Relaxed crystal structures

MnTaNb2S6 (P-3m1), relaxed in r2SCAN+rVV10:
{"group": "P-3m1", "cell": {"a": 3.361, "c": 19.563}, "sites": [["Mn", "1a", 0, 0, 0], ["Ta", "1b", 0, 0, 0.5], ["Nb", "2d", "1/3", "2/3", 0.1654], ["S", "2d", "1/3", "2/3", 0.5778], ["S", "2d", "1/3", "2/3", 0.7562], ["S", "2d", "1/3", "2/3", 0.9186]]}

MnTaNb2S6 (P6322), relaxed in r2SCAN+rVV10:
{"group": "P6_322", "cell": {"a": 5.793, "c": 12.426}, "sites": [["Mn", "2c", "1/3", "2/3", 0.25], ["Ta", "2a", 0, 0, 0], ["Nb", "4f", "1/3", "2/3", 0.999], ["S", "12i", 0.331, 0.0035, 0.3746]]}

MnTaNb2S6 (C2221), relaxed in r2SCAN+rVV10:
{"group": "C222_1", "cell": {"a": 5.783, "b": 10.013, "c": 12.682}, "sites": [["Mn", "4b", 0, 0.3323, 0.25], ["Ta", "4a", 0.332, 0, 0], ["Nb", "8c", 0.8332, 0.1663, 0], ["S", "8c", 0.6642, 0.0005, 0.1233], ["S", "8c", 0.6663, 0.3344, 0.1234], ["S", "8c", 0.1678, 0.1652, 0.1234]]}

MnTaNb2S6 (P1), relaxed in r2SCAN+rVV10:
{"group": "P1", "cell": {"a": 5.941, "b": 5.891, "c": 7.007, "alpha": 90.74, "beta": 64.02, "gamma": 119.56}, "sites": [["Mn", "1a", 0, 0, 0], ["Nb", "1a", 0.7075, 0.8536, 0.5102], ["Nb", "1a", 0.2752, 0.1547, 0.4942], ["Ta", "1a", -0.0048, 0.4692, 0.5066], ["S", "1a", 0.1689, 0.8977, 0.2402], ["S", "1a", 0.8124, 0.2396, 0.2658], ["S", "1a", 0.496, 0.5836, 0.2542], ["S", "1a", 0.1682, 0.754, 0.7384], ["S", "1a", 0.4953, 0.412, 0.7457], ["S", "1a", 0.7977, 0.0804, 0.7827]]}

MnTaNb2S6 (P21), relaxed in r2SCAN+rVV10:
{"group": "P2_1", "cell": {"a": 5.916, "b": 12.146, "c": 5.951, "beta": 119.74}, "sites": [["Mn", "2a", 0.0036, 0, 0.3204], ["Ta", "2a", 0.3071, 0.7476, 0.342], ["Nb", "2a", 0.0116, 0.2567, 0.3976], ["Nb", "2a", 0.3068, 0.2504, 0.9461], ["S", "2a", 0.0008, 0.8693, 0.9937], ["S", "2a", 0.0029, 0.6107, 0.3199], ["S", "2a", 0.3256, 0.6333, 0.9948], ["S", "2a", 0.33, 0.1349, 0.3319], ["S", "2a", 0.3461, 0.8781, 0.6704], ["S", "2a", 0.3526, 0.3847, 0.6704]]}

MnTaNb2S6 (P63/mcm), relaxed in r2SCAN+rVV10:
{"group": "P6_3/mcm", "cell": {"a": 5.79, "c": 12.497}, "sites": [["Mn", "2b", 0, 0, 0], ["Ta", "2a", 0, 0, 0.25], ["Nb", "4c", "1/3", "2/3", 0.25], ["S", "12k", 0.3351, 0, 0.1252]]}

MnTaNb2S6 (Cmcm), relaxed in r2SCAN+rVV10:
{"group": "Cmcm", "cell": {"a": 3.349, "b": 17.363, "c": 12.441}, "sites": [["Mn", "4a", 0, 0, 0], ["Ta", "4c", 0, 0.0025, 0.25], ["Nb", "4c", 0, 0.3266, 0.25], ["Nb", "4c", 0, 0.6644, 0.25], ["S", "8f", 0, 0.1112, 0.1226], ["S", "8f", 0, 0.4414, 0.1268], ["S", "8f", 0, 0.7743, 0.1242]]}

MnTaNb2S6 (P6322), relaxed in r2SCAN+rVV10:
{"group": "P6_322", "cell": {"a": 5.791, "c": 37.347}, "sites": [["Mn", "4f", "1/3", "2/3", 0.0838], ["Mn", "2d", "1/3", "2/3", 0.75], ["Ta", "2a", 0, 0, 0], ["Ta", "4f", "1/3", "2/3", 0.9997], ["Nb", "4e", 0, 0, 0.1668], ["Nb", "4f", "1/3", "2/3", 0.1671], ["Nb", "4f", "1/3", "2/3", 0.6664], ["S", "12i", 0.3329, 0.3296, 0.0416], ["S", "12i", 0.3328, 0.0033, 0.1249], ["S", "12i", 0.3296, 0.9968, 0.2086]]}

MnTaNb2S6 (Cmc21), relaxed in r2SCAN+rVV10:
{"group": "Cmc2_1", "cell": {"a": 10.063, "b": 5.815, "c": 13.31}, "sites": [["Mn", "4a", 0, 0.3446, 0.286], ["Ta", "4a", 0, -0.0115, -0.0006], ["Nb", "8b", 0.3315, 0.0011, -0.0013], ["S", "4a", 0, 0.3268, 0.1117], ["S", "4a", 0, 0.3187, 0.8832], ["S", "8b", 0.1665, 0.8322, 0.1156], ["S", "8b", 0.1697, 0.8357, 0.8798]]}

MgTaNb2S6 (P6322), no spin, relaxed in r2SCAN+rVV10:
{"group": "P6_322", "cell": {"a": 5.792, "c": 12.767}, "sites": [["Mg", "2c", "1/3", "2/3", 0.25], ["Ta", "2a", 0, 0, 0], ["Nb", "4f", "1/3", "2/3", 0.9984], ["S", "12i", 0.3307, 0.002, 0.3779]]}

MgTaNb2S6 (C2221), no spin, relaxed in r2SCAN+rVV10:
{"group": "C222_1", "cell": {"a": 5.784, "b": 10.015, "c": 12.83}, "sites": [["Mg", "4b", 0, 0.3324, 0.25], ["Ta", "4a", 0.3313, 0, 0], ["Nb", "8c", 0.8333, 0.166, 0], ["S", "8c", 0.6639, 0.0005, 0.1217], ["S", "8c", 0.6665, 0.3342, 0.1218], ["S", "8c", 0.1677, 0.1654, 0.1218]]}
